Relaxed structures: Pnma Sb2Se3(100) on P-4m2 AlInP2(100) [zincblende (110)]

1 cell of Sb2Se3(100) on 2 of AlInP2(100), with [010] along [010]; the film is strained by +0.2% and −2.2% in the plane and +1.5% along its normal. The learned potential PET-MAD placed the film on the substrate, for up to three pairs of terminations. DFT then relaxed up to 6 Å on each side of the interface, with the rest of the substrate held and the rest of the film rigid, and the same atoms of each slab alone.

The strained slab of Pnma Sb2Se3(100) alone (16 Sb and 24 Se atoms), relaxed in r2SCAN+rVV10:
40
Lattice="3.9996 0 0 0 11.3759 0 0 0 38.4" pbc="T T F"
Se 2.017 4.287 7.406
Sb 0.014 2.625 8.308
Se 0.016 7.325 8.259
Se 2.021 0.571 9.482
Sb 2.015 6.087 9.511
Sb 0.016 9.803 10.44
Se 0.02 3.618 10.682
Se 2.018 8.347 11.56
Sb 2.015 1.715 11.807
Se 0.021 11.281 12.644
Se 2.025 5.607 13.591
Sb 0.026 7.378 14.384
Se 0.027 2.704 14.587
Se 2.029 9.3 15.517
Sb 2.027 4.057 15.785
Sb 0.028 0.188 16.489
Se 0.026 6.301 16.759
Se 2.029 1.509 17.704
Sb 2.029 8.238 17.901
Se 0.027 10.002 18.688
Se 2.029 4.309 19.672
Sb 0.027 2.544 20.475
Se 0.026 7.217 20.672
Se 2.024 0.62 21.608
Sb 2.024 5.866 21.865
Sb 0.024 9.738 22.59
Se 0.026 3.622 22.853
Se 2.023 8.401 23.788
Sb 2.023 1.687 23.987
Se 0.024 11.296 24.784
Se 2.025 5.607 25.765
Sb 0.02 7.413 26.595
Se 0.023 2.665 26.829
Se 2.032 9.307 27.725
Sb 2.022 4.119 27.96
Sb 0.027 0.404 28.873
Se 0.028 6.264 28.915
Se 2.026 1.638 30.129
Sb 2.025 8.317 30.103
Se 0.027 9.985 30.994

The interface (10 Al, 10 In, 20 P, 16 Sb and 24 Se atoms), relaxed in r2SCAN+rVV10:
80
Lattice="3.9996 0 0 0 11.3759 0 0 0 57.6" pbc="T T F"
P 3.997 1.447 6.677
P 3.997 7.135 6.677
Al 1.998 2.474 7.352
Al 1.998 8.162 7.352
In 0.002 0.021 8.802
In 0.002 5.709 8.802
P 2 4.163 8.97
P 2 9.851 8.97
P 0.001 1.526 10.889
Al 2.001 2.829 10.947
P 0.001 7.214 10.889
Al 2.001 8.517 10.947
In 0 0 12.918
P 2 4.138 12.918
In 0 5.688 12.918
P 2 9.826 12.918
P 0 1.55 14.918
Al 2 2.844 14.918
P 0 7.238 14.918
Al 2 8.532 14.918
In 0 0 16.918
P 2 4.138 16.918
In 0 5.688 16.918
P 2 9.826 16.918
P 0 1.55 18.918
Al 2 2.844 18.918
P 0 7.238 18.918
Al 2 8.532 18.918
P 2.002 4.138 20.916
In 0.002 5.695 20.908
P 2.002 9.801 20.942
In 0.002 11.357 20.908
P 0.001 1.542 22.91
Al 2 2.837 22.927
P 0.003 7.249 22.957
Al 2.004 8.552 22.997
In 3.998 5.281 24.484
In 0.007 11.175 24.716
P 1.998 3.933 25.023
P 2.007 9.702 25.064
Se 0.021 1.135 27.209
Sb 2.021 10.846 28.002
Se 2.027 4.15 28.4
Se 0.023 8.791 29.372
Sb 0.026 3.259 29.903
Sb 2.025 6.883 30.346
Se 2.023 0.477 30.488
Se 0.026 5.357 31.595
Sb 0.013 10.141 31.632
Se 2.024 8.264 32.541
Se 0.05 2.478 33.511
Sb 2.051 4.248 34.304
Se 2.051 10.951 34.507
Se 0.054 6.171 35.436
Sb 0.052 0.927 35.705
Sb 2.052 8.434 36.408
Se 2.051 3.171 36.679
Se 0.054 9.756 37.624
Sb 0.054 5.108 37.821
Se 2.052 6.873 38.608
Se 0.054 1.18 39.592
Sb 2.052 10.791 40.395
Se 2.05 4.088 40.592
Se 0.049 8.867 41.527
Sb 0.049 2.737 41.785
Sb 2.049 6.609 42.51
Se 2.051 0.492 42.772
Se 0.048 5.272 43.708
Sb 0.048 9.933 43.906
Se 2.049 8.167 44.703
Se 0.05 2.478 45.685
Sb 2.044 4.284 46.514
Se 2.047 10.912 46.749
Se 0.057 6.178 47.645
Sb 0.047 0.99 47.88
Se 2.052 3.134 48.835
Sb 2.052 8.65 48.793
Sb 0.051 5.188 50.023
Se 0.051 9.885 50.049
Se 2.052 6.856 50.913
